Relaxed structures from a DFT study of MoHCp adsorbed on Mo/Si-terminated tetragonal MoSi2(110)

They can include metastable forms and reference structures, such as a clean host or a free molecule. Learned potentials proposed many of the starting structures, and made any amorphous part.

A slab (C5H6Mo29Si56), relaxed in rev-vdW-DF2 with the first 42 atoms held:
96
Lattice="12.0174 0 0 -6.0044 10.4182 0 0 0 25" pbc="T T F"
Si 10.746 0.245 6
Mo 8.155 0.744 6
Si 5.564 1.243 6
Si 3.021 1.733 6
Mo 0.43 2.232 6
Si 9.857 2.732 6
Si 7.314 3.222 6
Mo 4.723 3.721 6
Si 2.132 4.22 6
Si -0.411 4.71 6
Mo -3.002 5.209 6
Si 6.424 5.708 6
Si 3.881 6.198 6
Mo 1.29 6.697 6
Si -1.301 7.197 6
Si -3.844 7.686 6
Mo 5.583 8.186 6
Si 2.992 8.685 6
Si 0.449 9.175 6
Mo -2.142 9.674 6
Si -4.733 10.173 6
Mo 0 0 8.274
Si 9.426 0.499 8.274
Si 6.884 0.989 8.274
Mo 4.293 1.488 8.274
Si 1.702 1.988 8.274
Si -0.841 2.477 8.274
Mo 8.585 2.977 8.274
Si 5.994 3.476 8.274
Si 3.451 3.966 8.274
Mo 0.86 4.465 8.274
Si -1.731 4.964 8.274
Si 7.744 5.454 8.274
Mo 5.153 5.953 8.274
Si 2.562 6.452 8.274
Si 0.019 6.942 8.274
Mo -2.572 7.441 8.274
Si 6.854 7.941 8.274
Si 4.312 8.431 8.274
Mo 1.721 8.93 8.274
Si -0.871 9.429 8.274
Si -3.413 9.919 8.274
Mo 0.427 2.227 10.524
Mo 4.72 3.703 10.501
Mo -2.997 5.228 10.492
Si 6.436 5.697 10.548
Mo 1.296 6.711 10.528
Mo 5.588 8.191 10.543
Mo -2.144 9.674 10.515
Si 10.728 0.246 10.607
Mo 8.152 0.735 10.557
Si 5.568 1.238 10.571
Si 3.013 1.729 10.569
Si 9.856 2.744 10.558
Si 7.309 3.233 10.553
Si 2.13 4.21 10.559
Si -0.411 4.719 10.554
Si 3.883 6.176 10.557
Si -1.295 7.201 10.559
Si -3.846 7.693 10.567
Si 2.998 8.69 10.605
Si 0.457 9.177 10.587
Si -4.735 10.177 10.555
Mo 4.281 1.467 12.713
Mo 8.57 3.056 12.696
Mo 0.853 4.466 12.704
Mo 5.183 5.87 12.691
Mo -2.557 7.464 12.709
Mo 11.981 0.01 12.795
Si 1.664 1.985 12.843
Si -0.823 2.544 12.823
Si 5.969 3.413 12.812
Si 3.478 3.943 12.813
Si -1.755 4.987 12.796
Si 7.776 5.511 12.809
Si 2.534 6.381 12.821
Si 0.035 6.952 12.808
Si 4.317 8.177 12.835
Mo 1.76 8.903 12.826
Si -0.886 9.424 12.799
Si -3.421 9.938 12.817
Si 6.883 1.021 12.857
Si 6.846 7.914 12.851
Si 9.373 0.735 12.964
H 11.943 0 14.671
Mo 4.208 9.684 14.662
H 1.205 8.703 14.916
C 2.164 9.009 15.406
H 3.188 7.025 15.727
H 7.835 0.784 15.818
C 3.138 8.091 15.94
C 2.414 10.302 15.995
C 3.972 8.82 16.838
C 3.524 10.171 16.874
H 9.986 0.56 17.442
H 4.828 8.419 17.376

A slab (C5H6Mo29Si56), relaxed in rev-vdW-DF2 with the first 42 atoms held:
96
Lattice="12.0174 0 0 -6.0044 10.4182 0 0 0 25" pbc="T T F"
Si 10.746 0.245 6
Mo 8.155 0.744 6
Si 5.564 1.243 6
Si 3.021 1.733 6
Mo 0.43 2.232 6
Si 9.857 2.732 6
Si 7.314 3.222 6
Mo 4.723 3.721 6
Si 2.132 4.22 6
Si -0.411 4.71 6
Mo -3.002 5.209 6
Si 6.424 5.708 6
Si 3.881 6.198 6
Mo 1.29 6.697 6
Si -1.301 7.197 6
Si -3.844 7.686 6
Mo 5.583 8.186 6
Si 2.992 8.685 6
Si 0.449 9.175 6
Mo -2.142 9.674 6
Si -4.733 10.173 6
Mo 0 0 8.274
Si 9.426 0.499 8.274
Si 6.884 0.989 8.274
Mo 4.293 1.488 8.274
Si 1.702 1.988 8.274
Si -0.841 2.477 8.274
Mo 8.585 2.977 8.274
Si 5.994 3.476 8.274
Si 3.451 3.966 8.274
Mo 0.86 4.465 8.274
Si -1.731 4.964 8.274
Si 7.744 5.454 8.274
Mo 5.153 5.953 8.274
Si 2.562 6.452 8.274
Si 0.019 6.942 8.274
Mo -2.572 7.441 8.274
Si 6.854 7.941 8.274
Si 4.312 8.431 8.274
Mo 1.721 8.93 8.274
Si -0.871 9.429 8.274
Si -3.413 9.919 8.274
Mo 8.144 0.752 10.501
Mo 0.426 2.214 10.532
Mo 4.724 3.731 10.512
Mo -2.997 5.208 10.515
Mo 1.292 6.697 10.513
Si 0.432 9.183 10.548
Mo -2.135 9.677 10.501
Si 10.736 0.236 10.576
Si 5.562 1.251 10.563
Si 3.014 1.733 10.57
Si 9.861 2.727 10.576
Si 7.31 3.229 10.561
Si 2.135 4.219 10.56
Si -0.411 4.704 10.572
Si 6.421 5.714 10.595
Si 3.888 6.203 10.594
Si -1.28 7.193 10.552
Si -3.832 7.686 10.556
Mo 5.583 8.184 10.567
Si 2.983 8.691 10.556
Si -4.729 10.159 10.575
Mo 4.29 1.523 12.713
Mo 8.578 2.977 12.714
Mo 0.871 4.448 12.713
Mo -2.522 7.448 12.689
Mo 1.68 8.963 12.685
Si 9.366 0.524 12.819
Si 6.898 0.999 12.815
Si 1.661 1.993 12.849
Si 5.968 3.484 12.793
Si 3.471 3.965 12.785
Si -1.75 4.97 12.832
Si 7.806 5.44 12.826
Mo 5.159 5.985 12.828
Si 2.504 6.46 12.827
Si 0.072 6.934 12.849
Si -0.911 9.46 12.832
Si -3.347 9.925 12.825
Mo 6.009 10.401 12.821
Si -0.8 2.477 12.85
Si 7.04 7.894 12.876
Si 4.124 8.46 12.88
Mo 5.652 8.52 14.718
H 5.992 10.376 14.698
H 5.057 5.384 14.881
C 5.244 6.378 15.366
H 7.467 6.308 15.762
H 3.148 7.125 15.752
C 6.502 6.767 15.963
C 4.213 7.201 15.957
C 6.236 7.809 16.895
C 4.837 8.074 16.892
H 6.982 8.342 17.48
H 4.334 8.843 17.474
